Relaxed point defects in Sc3SbTe3 (P2/m)

Each is one defect in a periodic cell, named by the atoms that it adds and removes. Nearby atoms may have rearranged, and its site needn't be the most stable one. Unless it was free, the lattice is the bulk crystal's, which may come from another functional.

One interstitial H atom (HSb6Sc18Te18), relaxed in r2SCAN+rVV10 with the lattice free:
43
Lattice="6.8865 -4.126 0.0209 0.0005 -12.3772 -0.0005 -6.855 -0.0003 -14.2592" pbc="T T T"
Te -1.631 -14.461 -13.093
Te -1.624 -10.341 -13.09
Te -1.635 -6.212 -13.089
Te -5.08 -12.405 -11.955
Te -5.079 -8.27 -11.94
Te -5.081 -4.148 -11.945
Sc 0.044 -14.477 -10.686
Sc -3.336 -10.332 -10.673
Sc 0.045 -10.326 -10.675
Sc 0.038 -6.209 -10.685
Sc -3.341 -2.093 -10.669
Sc -3.344 -6.209 -10.649
Sb -1.636 -12.403 -9.525
Sb -1.641 -8.272 -9.505
Sb -1.638 -4.149 -9.501
Te 1.791 -14.455 -8.356
Te 1.789 -6.224 -8.351
Te 1.77 -10.337 -8.333
Sc -3.39 -12.404 -7.238
Sc -3.431 -8.264 -7.178
Sc -3.435 -4.158 -7.175
H 1.493 -4.142 -6.35
Te -1.793 -10.348 -5.973
Te -1.746 -6.208 -5.971
Te -1.776 -2.079 -5.964
Sb 1.635 -12.38 -4.832
Sb 1.634 -8.298 -4.83
Sb 1.625 -4.149 -4.614
Sc 3.363 -14.366 -3.651
Sc 3.347 -10.333 -3.66
Sc -0.047 -10.345 -3.626
Sc -0.08 -6.315 -3.607
Sc 3.368 -6.32 -3.636
Sc -0.088 -1.977 -3.596
Te 5.097 -8.293 -2.365
Te 5.037 -4.128 -2.356
Te 5.067 -12.404 -2.333
Te 1.632 -2.096 -1.251
Te 1.634 -10.34 -1.229
Te 1.641 -6.198 -1.248
Sc 0.004 -8.281 -0.016
Sc 6.868 -8.273 -0.006
Sc 6.865 -4.143 -0.014
